Relaxed surfaces of Nb5Se4 (I4/m)

Miller indices refer to the conventional cell with roughly a = 10.0 Å, c = 3.5 Å. A slab's termination, or an adsorbate's site, needn't be the most stable one. Unless it was free, the lattice is the bulk crystal's, which may come from another functional.

A (121) slab (20 Nb and 16 Se atoms), relaxed in r2SCAN:
36
Lattice="7.2388 0 0 1.233 8.6418 0 0 0 25.0243" pbc="T T F"
Se 4.716 1.105 7.189
Se 4.57 6.18 7.742
Nb 4.347 3.586 8.079
Nb 6.853 4.861 8.438
Se 1.745 3.216 8.547
Nb 6.678 2.01 8.575
Nb 6.726 7.683 8.695
Nb 2.246 5.758 9.134
Se 1.944 8.387 9.232
Nb 5.004 5.532 10.34
Se 5.039 2.888 10.386
Se 5.285 8.194 10.751
Nb 7.591 3.793 10.876
Nb 7.633 6.656 11.111
Nb 6.42 0.811 11.22
Se 2.647 5.036 11.577
Nb 2.904 7.683 11.705
Se 1.491 1.698 12.183
Se 6.159 4.995 12.842
Nb 5.978 7.652 13.32
Se 5.002 1.657 13.448
Nb 1.23 5.882 13.804
Nb 0.017 0.037 13.913
Nb 7.297 2.9 14.148
Se 3.598 7.141 14.273
Se 2.611 3.805 14.638
Nb 2.645 1.162 14.684
Se 6.939 6.949 15.793
Nb 5.404 0.935 15.891
Nb 2.157 7.653 16.329
Nb 0.972 4.683 16.449
Se 5.904 3.478 16.478
Nb 0.797 1.833 16.587
Nb 3.303 3.108 16.945
Se 3.079 0.514 17.282
Se 2.934 5.589 17.835

A (100) slab (15 Nb and 12 Se atoms), relaxed in r2SCAN:
27
Lattice="3.4497 0 0 0 9.9423 0 0 0 30.308" pbc="T T F"
Se 0 0.729 6.971
Nb 1.725 9.096 8.343
Nb 1.725 1.609 8.853
Se 0 7.316 9.492
Nb 0 0.007 10.338
Se 0 2.772 10.638
Nb 1.725 8.001 11.473
Nb 1.725 1.36 12.135
Se 1.725 5.537 12.315
Se 0 9.387 13.041
Nb 0 3.689 13.196
Nb 0 6.883 13.849
Se 1.725 2.215 14.612
Nb 1.725 4.971 15.154
Se 1.725 7.727 15.696
Nb 0 3.059 16.459
Nb 0 6.253 17.112
Se 0 0.555 17.267
Se 1.725 4.406 17.993
Nb 1.725 8.582 18.173
Nb 1.725 1.942 18.835
Se 0 7.17 19.67
Nb 0 9.935 19.97
Se 0 2.627 20.816
Nb 1.725 8.333 21.455
Nb 1.725 0.847 21.965
Se 0 9.213 23.337

A (150) slab (30 Nb and 24 Se atoms), relaxed in r2SCAN:
54
Lattice="3.4497 0 0 1.7248 25.348 0 0 0 30.2361" pbc="T T F"
Se 1.725 25.05 6.955
Nb 1.725 1.02 8.56
Nb 3.45 23.858 8.669
Se 1.725 16.017 8.997
Se 3.45 2.611 10.013
Se 1.725 22.415 10.23
Nb 1.725 25.184 10.38
Nb 3.45 14.655 10.578
Nb 3.45 17.139 10.746
Se 1.725 5.764 11.193
Nb 1.725 1.597 11.787
Se 1.725 13.049 11.974
Nb 3.45 23.58 11.973
Nb 3.45 4.024 12.353
Se 1.725 18.498 12.384
Nb 1.725 15.765 12.451
Nb 3.45 7.272 12.661
Se 1.725 25.316 13.126
Se 3.45 21.395 13.466
Se 1.725 8.941 13.712
Nb 3.45 14.025 13.825
Nb 1.725 5.634 13.993
Se 1.725 2.883 14.079
Nb 3.45 17.315 14.077
Nb 1.725 23.123 14.524
Nb 1.725 19.818 14.87
Se 3.45 11.73 15.019
Se 1.725 15.568 15.217
Nb 3.45 7.48 15.366
Nb 3.45 4.175 15.712
Nb 1.725 9.983 16.16
Nb 3.45 21.664 16.243
Se 3.45 24.415 16.157
Nb 1.725 13.273 16.411
Se 3.45 18.357 16.524
Se 1.725 5.903 16.77
Se 3.45 1.982 17.11
Nb 1.725 20.025 17.575
Nb 3.45 11.533 17.785
Se 3.45 8.8 17.852
Nb 1.725 23.273 17.883
Nb 1.725 3.718 18.263
Se 3.45 14.248 18.262
Nb 1.725 0.353 18.449
Se 3.45 21.534 19.043
Nb 1.725 10.159 19.49
Nb 1.725 12.643 19.659
Nb 3.45 2.114 19.856
Se 3.45 4.883 20.006
Se 1.725 24.686 20.223
Se 3.45 11.281 21.239
Nb 1.725 3.44 21.567
Nb 1.725 0.93 21.676
Se 3.45 2.248 23.282

A (150) slab (45 Nb and 36 Se atoms), relaxed in r2SCAN:
81
Lattice="3.4497 0 0 1.7248 25.348 0 0 0 36.0856" pbc="T T F"
Se 3.45 0.039 6.926
Nb 1.725 1.27 8.601
Nb 3.45 24.106 8.574
Se 1.725 15.714 8.916
Se 3.45 2.769 10.13
Se 1.725 22.583 10.053
Nb 1.725 25.333 10.355
Nb 3.45 14.438 10.573
Nb 3.45 16.946 10.589
Se 1.725 5.881 11.358
Nb 1.725 1.669 11.857
Nb 3.45 23.645 11.853
Se 1.725 12.925 12.046
Se 1.725 18.437 12.112
Nb 1.725 15.671 12.359
Nb 3.45 4.11 12.483
Nb 3.45 7.355 12.847
Se 1.725 25.311 13.114
Se 3.45 21.438 13.215
Nb 3.45 13.999 13.847
Se 1.725 9.008 13.929
Nb 3.45 17.346 13.857
Nb 1.725 5.688 14.149
Se 1.725 2.922 14.164
Nb 1.725 19.806 14.452
Nb 1.725 23.059 14.459
Se 1.725 15.645 15.137
Se 3.45 11.804 15.176
Nb 3.45 7.526 15.552
Nb 3.45 4.172 15.844
Se 3.45 18.635 16.137
Nb 3.45 21.446 16.107
Se 3.45 24.293 16.09
Nb 1.725 10.125 16.332
Nb 1.725 13.356 16.447
Se 1.725 5.896 16.916
Se 3.45 1.915 17.143
Nb 1.725 23.102 17.738
Nb 1.725 19.812 17.788
Se 3.45 8.884 17.924
Nb 3.45 11.699 18.043
Se 3.45 14.514 18.162
Nb 1.725 0.297 18.347
Nb 1.725 3.586 18.298
Se 3.45 21.483 18.942
Se 1.725 17.502 19.17
Nb 1.725 10.042 19.639
Nb 1.725 13.274 19.754
Se 3.45 4.763 19.949
Nb 3.45 1.953 19.979
Se 1.725 24.453 19.996
Nb 3.45 19.226 20.241
Nb 3.45 15.872 20.533
Se 1.725 7.753 20.949
Se 3.45 11.594 20.91
Nb 1.725 0.339 21.626
Nb 1.725 3.592 21.633
Nb 1.725 17.71 21.936
Se 1.725 20.476 21.922
Nb 3.45 6.052 22.229
Nb 3.45 9.399 22.238
Se 1.725 14.39 22.157
Se 3.45 1.961 22.87
Se 3.45 23.435 22.972
Nb 3.45 16.043 23.239
Nb 3.45 19.288 23.603
Nb 1.725 7.727 23.727
Se 1.725 4.961 23.974
Se 1.725 10.473 24.039
Nb 1.725 21.729 24.228
Nb 1.725 25.101 24.233
Se 1.725 17.517 24.728
Nb 3.45 6.453 25.497
Nb 3.45 8.96 25.513
Nb 3.45 23.413 25.73
Se 1.725 0.815 26.033
Se 3.45 20.629 25.956
Se 1.725 7.684 27.17
Nb 1.725 22.128 27.484
Nb 1.725 24.64 27.511
Se 3.45 23.359 29.16

A (210) slab (40 Nb and 32 Se atoms), relaxed in r2SCAN:
72
Lattice="3.4497 0 0 0 22.2317 0 0 0 34.9382" pbc="T T F"
Se 1.725 0.156 7.236
Nb 0 20.331 7.668
Se 1.725 18.24 7.81
Nb 0 0.008 9.299
Se 0 15.325 9.272
Nb 1.725 13.41 9.84
Nb 1.725 20.112 9.832
Nb 0 17.869 9.875
Se 0 11.356 10.001
Se 1.725 0.157 11.416
Nb 1.725 15.647 11.416
Se 1.725 8.529 11.5
Se 1.725 18.309 11.911
Nb 0 13.369 11.952
Nb 0 6.643 12.135
Nb 1.725 11.097 12.085
Nb 0 20.429 12.052
Se 1.725 4.565 12.366
Se 0 15.616 13.554
Nb 0 8.884 13.656
Se 0 1.798 14.134
Se 0 11.576 14.071
Nb 1.725 22.001 14.088
Nb 1.725 6.636 14.248
Nb 1.725 13.692 14.208
Nb 0 4.365 14.451
Se 0 20.024 14.64
Se 1.725 8.92 15.78
Nb 1.725 2.296 16.118
Nb 0 15.278 16.22
Se 1.725 17.324 16.298
Nb 0 0.005 16.399
Se 1.725 4.905 16.439
Nb 0 7.013 16.506
Nb 1.725 19.927 16.668
Se 1.725 13.316 16.788
Se 0 2.246 18.15
Nb 0 17.867 18.27
Nb 1.725 8.549 18.432
Se 0 10.657 18.499
Nb 1.725 15.557 18.539
Se 0 20.469 18.64
Nb 1.725 0.284 18.718
Nb 0 13.266 18.821
Se 0 6.642 19.158
Se 1.725 17.77 20.298
Nb 1.725 11.198 20.487
Nb 0 1.87 20.73
Nb 0 8.926 20.69
Se 1.725 13.765 20.804
Se 1.725 3.986 20.867
Nb 0 15.793 20.85
Nb 1.725 6.678 21.282
Se 1.725 22.178 21.385
Se 0 10.997 22.572
Nb 1.725 8.919 22.803
Nb 0 4.465 22.853
Nb 1.725 17.365 22.886
Nb 1.725 2.193 22.987
Se 0 19.485 23.027
Se 0 7.033 23.438
Se 0 15.405 23.523
Nb 0 22.147 23.522
Se 1.725 4.206 24.937
Nb 0 2.153 25.098
Nb 0 17.682 25.107
Nb 1.725 19.925 25.063
Nb 1.725 15.554 25.639
Se 1.725 0.237 25.667
Se 0 19.554 27.129
Nb 1.725 17.462 27.27
Se 0 15.406 27.702

A (211) slab (40 Nb and 32 Se atoms), relaxed in r2SCAN:
72
Lattice="8.7293 0 0 2.0449 14.3324 0 0 0 25.774" pbc="T T F"
Nb 8.309 6.631 7.614
Nb 5.836 6.172 7.651
Nb 6.822 13.423 7.72
Se 2.691 0.497 8.327
Se 4.436 4.006 8.447
Se 3.749 7.743 8.374
Se 5.531 11.193 8.413
Se 8.934 8.956 8.54
Se 7.787 1.581 8.694
Nb 6.279 8.647 8.817
Nb 5.161 1.503 8.89
Se 10.47 12.224 8.91
Se 0.814 4.842 9.012
Nb 6.998 4.096 9.104
Nb 8.061 11.3 9.137
Nb 1.697 7.16 10.07
Nb 4.885 6.116 10.165
Nb 7.675 6.587 10.192
Nb 5.928 13.293 10.178
Nb 8.69 13.847 10.155
Nb 2.771 14.276 10.172
Nb 8.276 9.123 11.234
Se 4.711 1.292 11.333
Nb 7.304 1.969 11.338
Se 5.715 8.443 11.278
Se 1.229 2.157 11.494
Se 2.198 9.342 11.521
Se 6.365 4.409 11.598
Se 7.394 11.576 11.603
Nb 10.056 11.844 11.554
Nb 9.031 4.608 11.654
Se 2.873 5.418 11.754
Se 3.913 12.515 11.813
Nb 2.823 0.469 12.88
Nb 6.929 6.697 12.894
Nb 9.737 7.171 12.871
Nb 3.837 7.665 12.885
Nb 7.96 13.833 12.889
Nb 2.06 14.327 12.903
Se 6.879 1.748 14.02
Se 7.883 8.984 13.961
Nb 0.721 2.558 14.12
Se 3.387 2.758 14.176
Nb 1.74 9.655 14.22
Se 4.402 9.923 14.171
Se 8.523 5.009 14.28
Se 9.599 12.157 14.253
Nb 2.448 5.197 14.436
Se 5.04 5.874 14.441
Nb 3.521 12.375 14.54
Se 6.081 13.055 14.496
Nb 2.076 0.58 15.582
Nb 4.867 1.05 15.609
Nb 9.026 7.223 15.602
Nb 3.107 7.652 15.619
Nb 5.869 8.206 15.596
Nb 8.055 0.006 15.704
Nb 3.736 10.198 16.637
Nb 2.753 3.071 16.67
Se 8.938 2.325 16.762
Nb 4.591 5.663 16.884
Se 1.327 9.275 16.864
Nb 5.518 12.852 16.957
Se 1.965 5.585 17.08
Se 2.862 12.543 17.234
Se 5.316 3.16 17.327
Se 7.061 6.669 17.447
Se 6.266 10.306 17.361
Se 8.048 13.755 17.4
Nb 3.915 0.994 18.123
Nb 4.974 8.075 18.054
Nb 1.443 0.535 18.16

A (231) slab (25 Nb and 20 Se atoms), relaxed in r2SCAN:
45
Lattice="7.2388 0 0 2.055 10.9352 0 0 0 25.055" pbc="T T F"
Se 4.575 4.436 7.186
Nb 6.761 5.93 7.853
Se 6.788 10.352 7.906
Nb 4.326 2.02 8.176
Nb 6.883 3.325 8.21
Se 1.873 6.969 8.21
Nb 2.251 4.341 8.642
Se 1.763 1.735 8.759
Nb 6.676 0.596 9.077
Se 5.296 7.22 9.548
Nb 7.59 8.588 9.798
Nb 5.016 4.51 9.868
Nb 7.653 5.787 10.34
Se 2.76 9.611 10.394
Se 5.058 1.967 10.574
Nb 2.983 6.948 10.763
Nb 7.597 2.916 10.866
Se 2.664 4.331 11.172
Se 6.152 9.797 11.682
Nb 6.411 0.207 11.92
Nb 5.87 7.228 12.19
Se 6.149 4.577 12.405
Nb 8.472 8.369 12.527
Se 1.501 1.226 12.65
Nb 3.835 9.51 12.865
Nb 1.239 5.596 13.135
Se 3.553 6.941 13.373
Se 4.986 1.472 13.883
Nb 7.292 2.886 14.189
Nb 6.721 9.79 14.292
Se 2.592 3.836 14.481
Nb 7.235 0.016 14.715
Se 6.944 7.127 14.661
Nb 2.634 1.292 15.187
Nb 2.114 8.15 15.257
Se 4.409 9.518 15.507
Nb 8.213 5.207 15.978
Se 5.886 4.068 16.296
Nb 5.399 1.462 16.413
Nb 0.766 2.477 16.845
Se 7.831 9.77 16.845
Nb 3.324 3.783 16.879
Se 2.917 6.386 17.149
Nb 2.944 10.808 17.202
Se 3.074 1.367 17.869

A (411) slab (30 Nb and 24 Se atoms), relaxed in r2SCAN:
54
Lattice="8.7293 0 0 3.617 9.8827 0 0 0 26.7033" pbc="T T F"
Se 1.027 1.995 7.215
Se 4.598 2.018 7.893
Nb 7.184 2.246 7.879
Se 7.418 7.914 8.138
Nb 2.633 0.295 8.376
Nb 12.138 9.879 8.451
Nb 9.385 9.688 8.867
Se 11.144 7.485 9.181
Nb 5.043 7.745 9.344
Se 7.972 4.224 9.382
Nb 5.37 3.992 9.649
Nb 0.842 2.077 9.995
Se 2.724 4.006 10.245
Nb 6.769 1.906 10.485
Nb 3.915 1.676 10.579
Se 5.649 9.701 10.848
Nb 11.763 9.278 11.112
Se 5.85 6.185 11.251
Se 9.096 9.495 11.408
Nb 3.228 6.372 11.566
Nb 7.464 4.197 12.068
Se 9.384 5.988 12.146
Nb 4.632 3.895 12.385
Se 8.609 1.821 12.534
Nb 1.753 3.666 12.775
Nb 5.986 1.557 13.227
Se 3.352 1.61 13.321
Se 3.882 8.153 13.383
Nb 9.977 8.206 13.477
Nb 5.481 6.097 13.928
Se 7.354 7.942 14.169
Nb 2.602 5.868 14.319
Se 6.58 3.775 14.557
Nb 8.5 5.566 14.635
Nb 4.006 3.391 15.138
Se 6.867 0.268 15.295
Se 1.384 3.578 15.452
Nb 4.201 0.485 15.591
Se 1.585 0.062 15.856
Nb 3.319 8.087 16.124
Nb 9.194 7.857 16.218
Se 4.51 5.757 16.459
Nb 6.392 7.686 16.709
Nb 10.594 5.771 17.055
Se 7.992 5.539 17.321
Nb 2.191 2.018 17.36
Se 4.819 2.278 17.522
Nb 6.578 0.075 17.836
Nb 4.601 9.468 18.328
Nb 7.442 9.767 18.253
Se 8.545 1.849 18.566
Nb 8.779 7.517 18.825
Se 11.365 7.745 18.81
Se 6.207 7.768 19.489

A (301) slab (25 Nb and 20 Se atoms), relaxed in r2SCAN:
45
Lattice="8.7293 0 0 3.0674 8.1726 0 0 0 25.184" pbc="T T F"
Se 7.04 1.855 7.141
Se 3.102 2.941 7.177
Nb 9.056 7.722 7.815
Nb 9.39 2.673 7.862
Nb 11.744 8.045 7.877
Se 8.508 5.167 8.015
Se 5.004 6.218 7.98
Nb 2.386 5.322 8.216
Nb 2.74 0.519 8.25
Se 4.759 0.715 9.825
Nb 7.41 1.356 9.846
Nb 6.929 6.393 9.947
Se 1.367 1.618 10.087
Nb 9.765 6.751 10.206
Nb 3.929 7.175 10.322
Nb 9.109 4.005 10.434
Se 6.466 3.8 10.542
Se 2.99 4.667 10.627
Se 7.95 0.151 12.198
Se 5.845 7.36 12.168
Nb 8.386 8.145 12.342
Nb 4.844 4.923 12.396
Nb 7.707 5.339 12.592
Nb 7.028 2.534 12.842
Nb 10.57 5.756 12.788
Se 4.396 2.355 12.986
Se 9.569 3.318 13.016
Se 3.694 6.012 14.557
Se 8.948 6.879 14.642
Nb 6.304 6.673 14.75
Nb 2.755 3.504 14.862
Nb 5.649 3.927 14.978
Se 2.25 0.888 15.097
Nb 8.485 4.285 15.237
Nb 4.936 1.15 15.338
Se 7.588 1.791 15.359
Nb 0.877 1.987 16.934
Nb 4.298 5.357 16.968
Se 1.681 4.461 17.204
Se 6.906 5.511 17.169
Nb 3.67 2.633 17.307
Nb 6.024 8.006 17.323
Nb 6.357 2.956 17.369
Se 5.306 0.651 18.043
Se 3.583 7.737 18.007
